Relaxed surfaces of CoAs (Pnma)

Miller indices refer to the conventional cell with roughly a = 5.2 Å, b = 3.5 Å, c = 5.8 Å. A slab's termination, or an adsorbate's site, needn't be the most stable one. Unless it was free, the lattice is the bulk crystal's, which may come from another functional.

A (011) slab (12 As and 12 Co atoms), relaxed in r2SCAN:
24
Lattice="5.2174 0 0 0 6.8028 0 0 0 21.9691" pbc="T T F"
As 3.623 0.817 7.044
As 4.203 4.218 7.044
Co 5.176 2.241 8.075
Co 2.65 5.642 8.075
Co 2.681 2.807 8.213
Co 5.145 6.208 8.213
As 1.604 0.823 8.88
As 1.005 4.224 8.88
As 4.099 2.523 10.036
As 3.727 5.925 10.036
Co 5.211 0.646 10.901
Co 2.615 4.048 10.901
Co 2.602 1 11.068
Co 0.006 4.402 11.068
As 1.118 2.525 11.933
As 1.491 5.926 11.933
As 4.212 0.824 13.089
As 3.614 4.225 13.089
Co 2.536 2.241 13.756
Co 0.073 5.643 13.756
Co 0.042 2.807 13.894
Co 2.567 6.208 13.894
As 1.014 0.83 14.925
As 1.594 4.231 14.925

A (011) slab with H added as an adsorbate (24 As, 24 Co and 1 H atoms), relaxed in r2SCAN with the first 24 atoms held:
49
Lattice="5.2174 6.8028 0 -5.2174 6.8028 0 0 0 21.9691" pbc="T T F"
As -1.014 4.218 5.794
As -1.595 7.62 5.794
As 3.622 7.62 5.794
As -1.014 11.021 5.794
Co -0.042 2.241 6.825
Co -2.567 5.642 6.825
Co 2.65 5.642 6.825
Co -0.042 9.044 6.825
Co -0.073 6.208 6.963
Co -2.536 9.61 6.963
Co 2.681 9.61 6.963
Co -0.073 13.011 6.963
As 1.005 4.224 7.63
As -3.614 7.625 7.63
As 1.604 7.625 7.63
As 1.005 11.027 7.63
As -1.118 2.523 8.786
As -1.491 5.925 8.786
As 3.726 5.925 8.786
As -1.118 9.326 8.786
Co -0.007 0.646 9.652
Co -2.602 4.048 9.652
Co 2.615 4.048 9.652
Co -0.007 7.449 9.652
Co 0.011 4.399 9.824
Co -2.614 7.818 9.836
Co 2.599 7.809 9.821
Co 0.004 11.213 9.819
As 1.113 2.526 10.693
As -3.724 5.928 10.69
As 1.492 5.927 10.682
As 1.104 9.328 10.704
As -1.011 7.584 11.794
As -1.589 11.051 11.794
As -1.609 4.199 11.854
As 4.215 7.638 11.857
Co 0.067 5.623 12.502
Co 2.496 9.029 12.526
Co 0.075 12.455 12.512
Co 2.572 6.203 12.64
Co -2.586 9.069 12.592
Co 0.086 2.811 12.667
Co -2.65 6.176 12.655
Co -0.027 9.554 12.726
As 1.593 4.279 13.705
As -4.185 7.628 13.693
As 1.002 7.572 13.7
H -1.408 9.301 13.68
As 1.565 11.01 13.694

A (011) slab with H added as an adsorbate (24 As, 24 Co and 1 H atoms), relaxed in r2SCAN with the first 24 atoms held:
49
Lattice="5.2174 6.8028 0 -5.2174 6.8028 0 0 0 21.9691" pbc="T T F"
As -1.014 4.218 5.794
As -1.595 7.62 5.794
As 3.622 7.62 5.794
As -1.014 11.021 5.794
Co -0.042 2.241 6.825
Co -2.567 5.642 6.825
Co 2.65 5.642 6.825
Co -0.042 9.044 6.825
Co -0.073 6.208 6.963
Co -2.536 9.61 6.963
Co 2.681 9.61 6.963
Co -0.073 13.011 6.963
As 1.005 4.224 7.63
As -3.614 7.625 7.63
As 1.604 7.625 7.63
As 1.005 11.027 7.63
As -1.118 2.523 8.786
As -1.491 5.925 8.786
As 3.726 5.925 8.786
As -1.118 9.326 8.786
Co -0.007 0.646 9.652
Co -2.602 4.048 9.652
Co 2.615 4.048 9.652
Co -0.007 7.449 9.652
Co 0.004 4.399 9.821
Co -2.612 7.806 9.843
Co 2.598 7.805 9.815
Co 0.007 11.208 9.821
As 1.115 2.519 10.698
As -3.726 5.932 10.699
As 1.485 5.921 10.687
As 1.119 9.335 10.684
As -0.982 7.623 11.786
As 4.161 7.624 11.797
As -1.621 11.003 11.847
As -1.617 4.244 11.856
Co 0.065 5.646 12.52
Co 2.526 9.061 12.517
Co 0.053 12.445 12.499
Co -2.668 9.001 12.566
Co 0.037 9.601 12.645
Co 0.028 2.798 12.651
Co 2.557 6.188 12.655
Co -2.664 6.259 12.7
H -2.508 7.706 13.643
As 1.59 4.208 13.689
As -4.421 7.589 13.739
As 1.004 7.626 13.683
As 1.579 11.046 13.685

A (011) slab with H added as an adsorbate (24 As, 24 Co and 1 H atoms), relaxed in r2SCAN with the first 24 atoms held:
49
Lattice="5.2174 6.8028 0 -5.2174 6.8028 0 0 0 21.9691" pbc="T T F"
As -1.014 4.218 5.794
As -1.595 7.62 5.794
As 3.622 7.62 5.794
As -1.014 11.021 5.794
Co -0.042 2.241 6.825
Co -2.567 5.642 6.825
Co 2.65 5.642 6.825
Co -0.042 9.044 6.825
Co -0.073 6.208 6.963
Co -2.536 9.61 6.963
Co 2.681 9.61 6.963
Co -0.073 13.011 6.963
As 1.005 4.224 7.63
As -3.614 7.625 7.63
As 1.604 7.625 7.63
As 1.005 11.027 7.63
As -1.118 2.523 8.786
As -1.491 5.925 8.786
As 3.726 5.925 8.786
As -1.118 9.326 8.786
Co -0.007 0.646 9.652
Co -2.602 4.048 9.652
Co 2.615 4.048 9.652
Co -0.007 7.449 9.652
Co -0.001 4.405 9.832
Co -2.612 7.81 9.822
Co 2.605 7.8 9.818
Co 0.012 11.213 9.812
As 1.103 2.519 10.671
As -3.721 5.932 10.689
As 1.487 5.932 10.675
As 1.124 9.329 10.687
As -1.601 4.233 11.834
As -1.002 7.64 11.838
As 4.22 7.62 11.833
As -1.536 11.032 11.806
Co 0.066 5.683 12.517
Co 2.546 9.044 12.51
Co -2.682 9.072 12.492
Co 0.091 12.452 12.524
Co 0.022 2.768 12.643
Co 2.57 6.203 12.638
Co -2.642 6.217 12.652
Co 0.057 9.606 12.658
As 1.579 4.222 13.57
As -4.191 7.633 13.694
As 1.028 7.639 13.694
As 1.621 11.03 13.688
H 1.894 4.226 15.048

A (011) slab with S added as an adsorbate (24 As, 24 Co and 1 S atoms), relaxed in r2SCAN with the first 24 atoms held:
49
Lattice="5.2174 6.8028 0 -5.2174 6.8028 0 0 0 21.9691" pbc="T T F"
As -1.014 4.218 5.794
As -1.595 7.62 5.794
As 3.622 7.62 5.794
As -1.014 11.021 5.794
Co -0.042 2.241 6.825
Co -2.567 5.642 6.825
Co 2.65 5.642 6.825
Co -0.042 9.044 6.825
Co -0.073 6.208 6.963
Co -2.536 9.61 6.963
Co 2.681 9.61 6.963
Co -0.073 13.011 6.963
As 1.005 4.224 7.63
As -3.614 7.625 7.63
As 1.604 7.625 7.63
As 1.005 11.027 7.63
As -1.118 2.523 8.786
As -1.491 5.925 8.786
As 3.726 5.925 8.786
As -1.118 9.326 8.786
Co -0.007 0.646 9.652
Co -2.602 4.048 9.652
Co 2.615 4.048 9.652
Co -0.007 7.449 9.652
Co 0.016 4.409 9.816
Co -2.615 7.788 9.822
Co 2.596 7.823 9.821
Co 0.012 11.223 9.822
As 1.129 2.515 10.684
As -3.733 5.918 10.732
As 1.502 5.942 10.684
As 1.108 9.334 10.743
As -1.532 4.223 11.766
As -1.604 11.019 11.762
As -0.976 7.646 11.861
As 4.241 7.6 11.868
Co 0.1 5.658 12.505
Co 2.583 9.047 12.545
Co -2.657 9.052 12.509
Co 0.068 2.791 12.645
Co 2.592 6.185 12.648
Co 0.051 12.388 12.629
Co -2.611 6.199 12.666
Co 0.04 9.645 12.747
As 1.604 4.223 13.672
As -4.155 7.643 13.696
As 1.055 7.609 13.7
As 1.902 11.011 13.838
S -0.256 11.081 14.472

A (011) slab with S added as an adsorbate (24 As, 24 Co and 1 S atoms), relaxed in r2SCAN with the first 24 atoms held:
49
Lattice="5.2174 6.8028 0 -5.2174 6.8028 0 0 0 21.9691" pbc="T T F"
As -1.014 4.218 5.794
As -1.595 7.62 5.794
As 3.622 7.62 5.794
As -1.014 11.021 5.794
Co -0.042 2.241 6.825
Co -2.567 5.642 6.825
Co 2.65 5.642 6.825
Co -0.042 9.044 6.825
Co -0.073 6.208 6.963
Co -2.536 9.61 6.963
Co 2.681 9.61 6.963
Co -0.073 13.011 6.963
As 1.005 4.224 7.63
As -3.614 7.625 7.63
As 1.604 7.625 7.63
As 1.005 11.027 7.63
As -1.118 2.523 8.786
As -1.491 5.925 8.786
As 3.726 5.925 8.786
As -1.118 9.326 8.786
Co -0.007 0.646 9.652
Co -2.602 4.048 9.652
Co 2.615 4.048 9.652
Co -0.007 7.449 9.652
Co 0.012 4.414 9.812
Co -2.618 7.812 9.831
Co 0.011 11.205 9.836
Co 2.605 7.834 9.861
As 1.102 2.521 10.726
As -3.723 5.929 10.679
As 1.503 5.93 10.684
As 1.099 9.329 10.7
As -1.577 4.242 11.749
As 4.224 7.558 11.792
As -1.605 10.987 11.847
As -1.001 7.631 11.865
Co 0.083 5.643 12.494
Co -2.72 9.001 12.549
Co 2.632 8.989 12.54
Co 0.074 12.427 12.494
Co -2.638 6.172 12.647
Co 2.572 6.154 12.65
Co 0.093 9.618 12.692
Co -0.044 2.809 12.793
As 1.608 4.2 13.702
As -4.209 7.533 13.728
As 1 7.591 13.688
As 1.646 11.061 13.726
S -1.537 2.706 14.396
